Relaxed structures: Fm-3m LaSb(100) on I-4 BPO4(100)

4 cells of LaSb(100) on 3 of BPO4(100), with [001] along [001]; the film is strained by +1.7% and −1.2% in the plane and +0.2% along its normal. The learned potential PET-MAD placed the film on the substrate, for up to three pairs of terminations. DFT then relaxed up to 6 Å on each side of the interface, with the rest of the substrate held and the rest of the film rigid, and the same atoms of each slab alone.

The interface (27 B, 16 La, 108 O, 27 P and 16 Sb atoms), relaxed in r2SCAN+rVV10:
194
Lattice="0 6.6485 0 -12.9252 0 0 0 0 46.08" pbc="T T F"
O -10.154 2.576 6.96
O -5.845 2.576 6.96
O -1.537 2.576 6.96
O -11.999 0.884 7.565
O -7.691 0.884 7.565
O -3.383 0.884 7.565
P -10.765 1.774 7.995
P -6.456 1.774 7.995
P -2.148 1.774 7.995
B -12.838 0.277 8.453
B -8.53 0.277 8.453
B -4.221 0.277 8.453
O -9.812 0.647 8.655
O -5.503 0.647 8.655
O -1.195 0.647 8.655
O -12.335 5.855 9.183
O -8.027 5.855 9.183
O -3.719 5.855 9.183
O -11.369 2.471 9.262
O -7.061 2.471 9.262
O -2.752 2.471 9.262
O -9.739 4.144 9.672
O -5.431 4.144 9.672
O -1.123 4.144 9.672
B -10.776 3.299 10.266
B -6.468 3.299 10.266
B -2.16 3.299 10.266
P -8.637 4.974 10.309
P -4.329 4.974 10.309
P -0.021 4.974 10.309
O -11.812 4.141 10.894
O -7.503 4.141 10.894
O -3.195 4.141 10.894
O -10.15 2.506 11.341
O -5.842 2.506 11.341
O -1.534 2.506 11.341
O -9.239 5.829 11.424
O -4.93 5.829 11.424
O -0.622 5.829 11.424
O -11.888 0.816 11.84
O -7.58 0.816 11.84
O -3.272 0.816 11.84
B -8.617 0 12.467
B -4.309 0 12.467
B -0.001 0 12.467
P -10.771 1.666 12.458
P -6.462 1.666 12.458
P -2.154 1.666 12.458
O -9.658 0.819 13.085
O -5.35 0.819 13.085
O -1.041 0.819 13.085
O -12.306 5.829 13.507
O -7.997 5.829 13.507
O -3.689 5.829 13.507
O -11.39 2.505 13.578
O -7.082 2.505 13.578
O -2.773 2.505 13.578
O -9.729 4.143 14
O -5.421 4.143 14
O -1.113 4.143 14
B -10.771 3.324 14.62
B -6.463 3.324 14.62
B -2.154 3.324 14.62
P -8.617 4.986 14.62
P -4.308 4.986 14.62
P 0 4.986 14.62
O -11.812 4.143 15.239
O -7.504 4.143 15.239
O -3.196 4.143 15.239
O -10.152 2.505 15.661
O -5.843 2.505 15.661
O -1.535 2.505 15.661
O -9.236 5.829 15.732
O -4.928 5.829 15.732
O -0.619 5.829 15.732
O -11.884 0.819 16.154
O -7.575 0.819 16.154
O -3.267 0.819 16.154
B -8.617 0 16.774
B -4.308 0 16.774
B 0 0 16.774
P -10.771 1.662 16.774
P -6.463 1.662 16.774
P -2.154 1.662 16.774
O -9.658 0.819 17.393
O -5.35 0.819 17.393
O -1.041 0.819 17.393
O -12.306 5.829 17.815
O -7.997 5.829 17.815
O -3.689 5.829 17.815
O -11.39 2.505 17.887
O -7.082 2.505 17.887
O -2.773 2.505 17.887
O -9.729 4.143 18.309
O -5.421 4.143 18.309
O -1.113 4.143 18.309
B -10.771 3.324 18.928
B -6.463 3.324 18.928
B -2.154 3.324 18.928
P -8.617 4.986 18.928
P -4.308 4.986 18.928
P 0 4.986 18.928
O -11.812 4.143 19.547
O -7.504 4.143 19.547
O -3.196 4.143 19.547
O -10.152 2.505 19.97
O -5.843 2.505 19.97
O -1.535 2.505 19.97
O -9.236 5.829 20.041
O -4.928 5.829 20.041
O -0.619 5.829 20.041
O -11.884 0.819 20.463
O -7.575 0.819 20.463
O -3.267 0.819 20.463
B -8.617 0 21.082
B 0 0.004 21.085
P -10.771 1.67 21.096
P -6.461 1.662 21.09
P -2.155 1.663 21.08
B -4.304 6.647 21.072
O -9.653 0.816 21.71
O -5.341 0.813 21.707
O -1.041 0.818 21.706
O -7.993 5.832 22.134
O -3.67 5.813 22.092
O -11.371 2.517 22.221
O -7.092 2.492 22.212
O -2.781 2.532 22.165
O -12.296 5.858 22.151
O -5.402 4.101 22.577
O -1.1 4.172 22.624
O -9.715 4.152 22.743
B -2.126 3.304 23.229
P -4.272 4.928 23.181
B -10.774 3.3 23.328
B -6.432 3.291 23.257
P -12.905 4.991 23.256
P -8.562 4.992 23.28
O -3.164 4.129 23.839
O -11.817 4.146 23.898
O -7.444 4.152 23.882
O -1.507 2.434 24.18
O -10.221 2.456 24.35
O -5.801 2.478 24.251
O -4.914 5.782 24.308
O -0.594 5.84 24.405
O -9.113 5.899 24.42
O -3.057 0.535 24.703
B -4.332 0.182 24.996
O -11.735 0.599 24.982
O -7.383 0.758 24.982
B -0.104 0.237 25.189
B -8.647 0.328 25.17
P -2.214 1.738 25.391
P -10.797 1.73 25.61
P -6.293 1.788 25.559
O -5.111 0.831 25.89
O -9.523 0.912 26.042
O -0.991 0.923 25.974
O -3.008 2.576 26.259
O -11.437 2.539 26.637
O -6.663 2.635 26.682
Sb -11.958 6.068 29.111
La -5.528 2.755 29.23
Sb -5.503 6.063 29.161
La -11.95 2.753 29.259
Sb -2.248 2.747 29.373
Sb -8.754 2.767 29.365
La -2.255 6.059 29.444
La -8.736 6.073 29.451
Sb -5.486 2.741 32.53
La -11.947 6.067 32.514
La -5.483 6.066 32.522
Sb -11.945 2.74 32.556
La -8.717 2.744 32.559
La -2.249 2.74 32.565
Sb -8.716 6.07 32.589
Sb -2.25 6.065 32.586
La -11.943 2.743 35.834
Sb -8.717 2.74 35.801
La -5.48 2.743 35.834
Sb -2.255 2.74 35.801
Sb -11.949 6.065 35.801
La -8.711 6.067 35.834
Sb -5.486 6.065 35.801
La -2.249 6.067 35.834
La -8.713 2.744 38.957
La -2.251 2.744 38.957
La -11.945 6.068 38.957
La -5.482 6.068 38.957
Sb -11.945 2.743 39.119
Sb -5.482 2.743 39.119
Sb -8.713 6.068 39.119
Sb -2.251 6.068 39.119

The strained slab of Fm-3m LaSb(100) alone (16 La and 16 Sb atoms), relaxed in r2SCAN+rVV10:
32
Lattice="0 6.6485 0 -12.9252 0 0 0 0 23.04" pbc="T T F"
Sb -8.575 2.693 6.589
Sb -2.112 2.693 6.589
Sb -11.806 6.017 6.589
Sb -5.344 6.017 6.589
La -11.806 2.693 6.72
La -5.344 2.693 6.72
La -8.575 6.017 6.72
La -2.112 6.017 6.72
Sb -11.807 2.69 9.903
La -8.576 2.689 9.864
Sb -5.345 2.69 9.903
La -2.113 2.689 9.864
La -11.807 6.013 9.864
Sb -8.576 6.014 9.903
La -5.344 6.013 9.864
Sb -2.113 6.014 9.903
Sb -8.58 2.682 13.13
Sb -2.118 2.682 13.13
Sb -11.811 6.006 13.13
Sb -5.349 6.006 13.13
La -11.806 2.684 13.163
La -5.343 2.684 13.163
La -8.574 6.009 13.163
La -2.111 6.009 13.163
La -8.576 2.686 16.286
La -2.114 2.686 16.286
La -11.807 6.01 16.286
La -5.345 6.01 16.286
Sb -11.808 2.685 16.449
Sb -5.345 2.685 16.449
Sb -8.576 6.009 16.449
Sb -2.114 6.009 16.449
